Relaxed surfaces of Rh3In4Ge3 (R-3m)

Miller indices refer to the conventional cell with roughly a = 12.9 Å, c = 8.0 Å. A slab's termination, or an adsorbate's site, needn't be the most stable one. Unless it was free, the lattice is the bulk crystal's, which may come from another functional.

A (0001) slab (18 Ge, 24 In and 18 Rh atoms), relaxed in RPBE with the first 22 atoms held:
60
Lattice="13.1617 0 0 6.5808 11.3983 0 0 0 22.0228" pbc="T T F"
In 6.581 3.799 9.542
In 13.162 7.599 9.826
Ge 13.162 2.46 10.535
Ge 8.712 10.168 10.535
Ge 17.612 10.168 10.535
Rh 10.91 6.299 10.652
Rh 15.413 6.299 10.652
Rh 13.162 10.199 10.652
In 4.952 0.977 11.011
In 8.21 0.977 11.011
In 3.322 3.799 11.011
In 9.839 3.799 11.011
In 4.952 6.621 11.011
In 8.21 6.621 11.011
Rh 2.252 1.3 11.371
Rh 10.91 1.3 11.371
Rh 6.581 8.798 11.371
Ge 13.162 5.139 11.488
Ge 11.031 8.829 11.488
Ge 15.292 8.829 11.488
In 0 0 12.197
In 6.581 3.799 12.481
In 0 0 6.962
Rh 13.162 2.53 8.106
Rh 8.771 10.134 8.106
Rh 17.552 10.134 8.106
Ge 4.424 2.554 8.183
Ge 8.737 2.554 8.183
Ge 6.581 6.29 8.183
In 11.484 4.632 8.274
In 14.839 4.632 8.274
In 9.754 7.629 8.274
In 16.569 7.629 8.274
In 11.431 10.535 8.274
In 14.892 10.535 8.274
Ge 2.123 1.225 8.8
Rh 6.581 1.212 8.771
Ge 11.039 1.225 8.8
Rh 4.34 5.093 8.771
Rh 8.822 5.093 8.771
Ge 6.581 8.947 8.8
Ge 11.039 6.373 13.223
Ge 15.284 6.373 13.223
Ge 13.162 10.05 13.223
Rh 4.34 2.506 13.252
Rh 8.822 2.506 13.252
Rh 6.581 6.387 13.252
In 11.484 2.967 13.749
In 14.839 2.967 13.749
In 8.311 8.462 13.749
In 18.012 8.462 13.749
In 9.989 11.368 13.749
In 16.335 11.368 13.749
Ge 6.581 1.309 13.84
Ge 4.424 5.045 13.84
Ge 8.737 5.045 13.84
Rh 13.162 5.069 13.917
Rh 10.971 8.864 13.917
Rh 15.352 8.864 13.917
In 13.162 7.599 15.061

A (0001) slab with C added as an adsorbate (1 C, 18 Ge, 24 In and 18 Rh atoms), relaxed in RPBE with the first 36 atoms held:
61
Lattice="13.1617 0 0 6.5808 11.3983 0 0 0 22.0228" pbc="T T F"
In 0 0 5.712
Rh 13.162 2.53 6.856
Ge 4.424 2.554 6.933
Ge 8.737 2.554 6.933
Ge 6.581 6.29 6.933
Rh 8.771 10.134 6.856
Rh 17.552 10.134 6.856
In 11.484 4.632 7.024
In 14.839 4.632 7.024
In 9.754 7.629 7.024
In 16.569 7.629 7.024
In 11.431 10.535 7.024
In 14.892 10.535 7.024
Ge 2.123 1.225 7.55
Rh 6.581 1.212 7.521
Ge 11.039 1.225 7.55
Rh 4.34 5.093 7.521
Rh 8.822 5.093 7.521
Ge 6.581 8.947 7.55
In 6.581 3.799 8.292
In 13.162 7.599 8.576
Ge 13.162 2.46 9.285
Ge 8.712 10.168 9.285
Ge 17.612 10.168 9.285
Rh 10.91 6.299 9.402
Rh 15.413 6.299 9.402
Rh 13.162 10.199 9.402
In 4.952 0.977 9.761
In 8.21 0.977 9.761
In 3.322 3.799 9.761
In 9.839 3.799 9.761
In 4.952 6.621 9.761
In 8.21 6.621 9.761
Rh 2.252 1.3 10.121
Rh 10.91 1.3 10.121
Rh 6.581 8.798 10.121
Ge 13.165 5.134 10.145
Ge 11.029 8.834 10.145
Ge 15.321 8.845 10.168
In 6.533 3.772 11.13
In 0.019 0.011 11.16
Ge 10.641 6.144 11.882
Rh 4.295 2.48 12.018
Rh 8.801 2.509 12.015
Rh 6.574 6.368 12.015
Ge 15.267 6.448 11.967
Ge 13.217 9.998 11.967
In 11.515 2.984 12.417
In 8.342 8.48 12.417
In 9.789 0.005 12.49
In 14.819 3.125 12.492
In 4.899 8.475 12.49
In 10.116 11.271 12.492
Ge 6.554 1.322 12.583
Ge 4.422 5.015 12.583
Rh 12.997 5.31 12.629
Rh 11.097 8.601 12.629
Rh 15.451 8.921 12.624
Ge 8.489 4.901 12.794
C 12.165 7.023 13.018
In 13.792 7.963 14.536

A (0001) slab with C added as an adsorbate (1 C, 18 Ge, 24 In and 18 Rh atoms), relaxed in RPBE with the first 36 atoms held:
61
Lattice="13.1617 0 0 6.5808 11.3983 0 0 0 22.0228" pbc="T T F"
In 0 0 5.712
Rh 13.162 2.53 6.856
Ge 4.424 2.554 6.933
Ge 8.737 2.554 6.933
Ge 6.581 6.29 6.933
Rh 8.771 10.134 6.856
Rh 17.552 10.134 6.856
In 11.484 4.632 7.024
In 14.839 4.632 7.024
In 9.754 7.629 7.024
In 16.569 7.629 7.024
In 11.431 10.535 7.024
In 14.892 10.535 7.024
Ge 2.123 1.225 7.55
Rh 6.581 1.212 7.521
Ge 11.039 1.225 7.55
Rh 4.34 5.093 7.521
Rh 8.822 5.093 7.521
Ge 6.581 8.947 7.55
In 6.581 3.799 8.292
In 13.162 7.599 8.576
Ge 13.162 2.46 9.285
Ge 8.712 10.168 9.285
Ge 17.612 10.168 9.285
Rh 10.91 6.299 9.402
Rh 15.413 6.299 9.402
Rh 13.162 10.199 9.402
In 4.952 0.977 9.761
In 8.21 0.977 9.761
In 3.322 3.799 9.761
In 9.839 3.799 9.761
In 4.952 6.621 9.761
In 8.21 6.621 9.761
Rh 2.252 1.3 10.121
Rh 10.91 1.3 10.121
Rh 6.581 8.798 10.121
Ge 15.307 8.838 10.143
Ge 13.252 5.108 10.153
Ge 11.05 8.922 10.153
In 6.556 3.785 11.111
In 0.004 0.002 11.164
C 9.853 5.689 11.222
Rh 4.361 2.518 12.002
Rh 8.819 2.471 12.007
Rh 6.55 6.402 12.007
Ge 15.339 6.395 11.97
Ge 11.419 6.593 11.983
Ge 13.208 10.087 11.97
In 11.536 2.996 12.443
In 8.363 8.493 12.443
In 3.407 0.013 12.506
In 1.714 2.944 12.506
In 18.021 8.499 12.469
In 16.37 11.357 12.469
Ge 6.589 1.332 12.575
Ge 4.448 5.04 12.575
Ge 8.584 4.956 12.617
Rh 13.266 5.093 12.633
Rh 11.044 8.942 12.633
Rh 15.358 8.867 12.609
In 13.282 7.669 14.009

A (0001) slab (18 Ge, 24 In and 18 Rh atoms), relaxed in RPBE with the first 36 atoms held:
60
Lattice="13.1617 0 0 6.5808 11.3983 0 0 0 22.0228" pbc="T T F"
In 0 0 5.712
Rh 13.162 2.53 6.856
Ge 4.424 2.554 6.933
Ge 8.737 2.554 6.933
Ge 6.581 6.29 6.933
Rh 8.771 10.134 6.856
Rh 17.552 10.134 6.856
In 11.484 4.632 7.024
In 14.839 4.632 7.024
In 9.754 7.629 7.024
In 16.569 7.629 7.024
In 11.431 10.535 7.024
In 14.892 10.535 7.024
Ge 2.123 1.225 7.55
Rh 6.581 1.212 7.521
Ge 11.039 1.225 7.55
Rh 4.34 5.093 7.521
Rh 8.822 5.093 7.521
Ge 6.581 8.947 7.55
In 6.581 3.799 8.292
In 13.162 7.599 8.576
Ge 13.162 2.46 9.285
Ge 8.712 10.168 9.285
Ge 17.612 10.168 9.285
Rh 10.91 6.299 9.402
Rh 15.413 6.299 9.402
Rh 13.162 10.199 9.402
In 4.952 0.977 9.761
In 8.21 0.977 9.761
In 3.322 3.799 9.761
In 9.839 3.799 9.761
In 4.952 6.621 9.761
In 8.21 6.621 9.761
Rh 2.252 1.3 10.121
Rh 10.91 1.3 10.121
Rh 6.581 8.798 10.121
Ge 13.162 5.119 10.156
Ge 11.014 8.839 10.156
Ge 15.309 8.839 10.155
In -0.001 0 11.186
In 6.577 3.797 11.162
Ge 11.029 6.368 11.948
Ge 15.29 6.37 11.947
Ge 13.161 10.057 11.947
Rh 4.343 2.507 11.997
Rh 8.814 2.508 11.997
Rh 6.579 6.379 11.997
In 11.48 2.979 12.493
In 14.836 2.976 12.492
In 8.32 8.452 12.493
In 18.005 8.459 12.492
In 9.995 11.36 12.492
In 16.328 11.364 12.492
Ge 6.579 1.324 12.59
Ge 4.436 5.036 12.59
Ge 8.719 5.034 12.591
Rh 13.159 5.082 12.604
Rh 10.981 8.855 12.604
Rh 15.344 8.859 12.604
In 13.165 7.601 13.78

A (0001) slab with CH3 added as an adsorbate (1 C, 18 Ge, 3 H, 24 In and 18 Rh atoms), relaxed in RPBE with the first 36 atoms held:
64
Lattice="13.1617 0 0 6.5808 11.3983 0 0 0 22.0228" pbc="T T F"
In 0 0 5.712
Rh 13.162 2.53 6.856
Ge 4.424 2.554 6.933
Ge 8.737 2.554 6.933
Ge 6.581 6.29 6.933
Rh 8.771 10.134 6.856
Rh 17.552 10.134 6.856
In 11.484 4.632 7.024
In 14.839 4.632 7.024
In 9.754 7.629 7.024
In 16.569 7.629 7.024
In 11.431 10.535 7.024
In 14.892 10.535 7.024
Ge 2.123 1.225 7.55
Rh 6.581 1.212 7.521
Ge 11.039 1.225 7.55
Rh 4.34 5.093 7.521
Rh 8.822 5.093 7.521
Ge 6.581 8.947 7.55
In 6.581 3.799 8.292
In 13.162 7.599 8.576
Ge 13.162 2.46 9.285
Ge 8.712 10.168 9.285
Ge 17.612 10.168 9.285
Rh 10.91 6.299 9.402
Rh 15.413 6.299 9.402
Rh 13.162 10.199 9.402
In 4.952 0.977 9.761
In 8.21 0.977 9.761
In 3.322 3.799 9.761
In 9.839 3.799 9.761
In 4.952 6.621 9.761
In 8.21 6.621 9.761
Rh 2.252 1.3 10.121
Rh 10.91 1.3 10.121
Rh 6.581 8.798 10.121
Ge 13.174 5.124 10.16
Ge 11.017 8.837 10.153
Ge 15.311 8.825 10.16
In 13.158 0.002 11.19
In 6.507 3.842 11.198
Ge 11.03 6.367 11.946
Ge 13.162 10.061 11.946
Rh 4.326 2.486 11.988
Rh 8.789 2.524 11.985
Ge 15.385 6.315 11.957
Rh 6.591 6.409 11.988
In 11.468 2.985 12.491
In 14.832 2.967 12.468
In 8.327 8.464 12.485
In 18.008 8.468 12.468
In 9.995 11.353 12.485
In 16.311 11.372 12.491
Ge 6.56 1.353 12.574
Ge 8.689 5.041 12.574
Rh 13.165 5.07 12.604
Rh 10.985 8.856 12.605
Rh 15.354 8.86 12.604
Ge 4.442 5.034 12.87
In 13.183 7.586 13.713
C 4.35 5.088 14.894
H 3.444 4.574 15.241
H 4.342 6.129 15.241
H 5.237 4.575 15.287

A (0001) slab with CH3 added as an adsorbate (1 C, 18 Ge, 3 H, 24 In and 18 Rh atoms), relaxed in RPBE with the first 36 atoms held:
64
Lattice="13.1617 0 0 6.5808 11.3983 0 0 0 22.0228" pbc="T T F"
In 0 0 5.712
Rh 13.162 2.53 6.856
Ge 4.424 2.554 6.933
Ge 8.737 2.554 6.933
Ge 6.581 6.29 6.933
Rh 8.771 10.134 6.856
Rh 17.552 10.134 6.856
In 11.484 4.632 7.024
In 14.839 4.632 7.024
In 9.754 7.629 7.024
In 16.569 7.629 7.024
In 11.431 10.535 7.024
In 14.892 10.535 7.024
Ge 2.123 1.225 7.55
Rh 6.581 1.212 7.521
Ge 11.039 1.225 7.55
Rh 4.34 5.093 7.521
Rh 8.822 5.093 7.521
Ge 6.581 8.947 7.55
In 6.581 3.799 8.292
In 13.162 7.599 8.576
Ge 13.162 2.46 9.285
Ge 8.712 10.168 9.285
Ge 17.612 10.168 9.285
Rh 10.91 6.299 9.402
Rh 15.413 6.299 9.402
Rh 13.162 10.199 9.402
In 4.952 0.977 9.761
In 8.21 0.977 9.761
In 3.322 3.799 9.761
In 9.839 3.799 9.761
In 4.952 6.621 9.761
In 8.21 6.621 9.761
Rh 2.252 1.3 10.121
Rh 10.91 1.3 10.121
Rh 6.581 8.798 10.121
Ge 13.162 5.127 10.132
Ge 11.021 8.835 10.132
Ge 15.302 8.835 10.132
In 6.581 3.799 11.147
In 0 0 11.166
Rh 4.35 2.511 12.001
Rh 8.812 2.511 12.001
Rh 6.581 6.376 12.001
Ge 11.007 6.355 11.974
Ge 15.316 6.355 11.974
Ge 13.162 10.087 11.974
In 11.479 2.96 12.468
In 14.845 2.961 12.469
In 8.303 8.46 12.469
In 18.02 8.461 12.468
In 9.986 11.375 12.468
In 16.337 11.376 12.469
Ge 6.581 1.337 12.59
Ge 4.448 5.031 12.59
Ge 8.713 5.031 12.59
Rh 13.162 5.055 12.563
Rh 10.958 8.871 12.563
Rh 15.365 8.871 12.563
In 13.162 7.599 13.649
C 13.162 7.599 15.872
H 12.629 6.708 16.226
H 14.199 7.582 16.226
H 12.657 8.506 16.226
